Relaxed crystal structures

TlRa2SbO6 (Fm-3m), relaxed in r2SCAN:
{"group": "Fm-3m", "cell": {"a": 8.519}, "sites": [["Ra", "8c", 0.25, 0.25, 0.25], ["Tl", "4b", 0.5, 0.5, 0.5], ["Sb", "4a", 0, 0, 0], ["O", "24e", 0.2349, 0, 0]]}

TlSr2SbO6 (P21/c), relaxed in r2SCAN:
{"group": "P2_1/n", "cell": {"a": 5.798, "b": 5.889, "c": 8.211, "beta": 89.9}, "sites": [["Sr", "4e", 0.5098, 0.9572, 0.2496], ["Tl", "2d", 0, 0, 0.5], ["Sb", "2a", 0, 0, 0], ["O", "4e", 0.0862, 0.029, 0.2341], ["O", "4e", 0.7229, 0.1925, 0.0423], ["O", "4e", 0.1886, 0.2754, 0.9514]]}

Ba4Pa2O9 (C2), no spin, relaxed in r2SCAN:
{"group": "C2", "cell": {"a": 10.758, "b": 6.398, "c": 7.959, "beta": 90.89}, "sites": [["Ba", "2a", 0, 0, 0], ["Ba", "2b", 0, 0.0304, 0.5], ["Ba", "4c", 0.1565, 0.5233, 0.6692], ["Pa", "4c", 0.1734, 0.5146, 0.1582], ["O", "2a", 0, 0.429, 0], ["O", "4c", 0.0651, 0.7425, 0.2844], ["O", "4c", 0.149, 0.3044, 0.3625], ["O", "4c", 0.1576, 0.1262, 0.741], ["O", "4c", 0.2139, 0.7522, 0.9547]]}

Ba6Pa2O11 (P1), no spin, relaxed in r2SCAN:
{"group": "P1", "cell": {"a": 6.392, "b": 6.59, "c": 9.105, "alpha": 90.57, "beta": 89.76, "gamma": 89.34}, "sites": [["Pa", "1a", 0, 0, 0], ["Pa", "1a", 0.5244, 0.5102, 0.5017], ["Ba", "1a", 0.0325, -0.0145, 0.5044], ["Ba", "1a", 0.5295, 0.4969, -0.0162], ["Ba", "1a", 0.4973, 0.9418, 0.2164], ["Ba", "1a", 0.4955, 0.0416, 0.7732], ["Ba", "1a", 1.0407, 0.4713, 0.2235], ["Ba", "1a", 0.0328, 0.5372, 0.7429], ["O", "1a", 0.0975, 0.0597, 0.2286], ["O", "1a", 0.9029, 0.9343, 0.7734], ["O", "1a", 0.4342, 0.543, 0.2774], ["O", "1a", 0.6529, 0.4097, 0.7038], ["O", "1a", 0.7093, 0.1625, 0.0445], ["O", "1a", 0.2941, 0.8259, 0.9768], ["O", "1a", 0.8235, 0.6294, 0.4566], ["O", "1a", 0.2803, 0.3047, 0.5445], ["O", "1a", 0.1724, 0.2778, 0.9399], ["O", "1a", 0.8321, 0.7292, 0.066], ["O", "1a", 0.353, 0.7747, 0.5762]]}
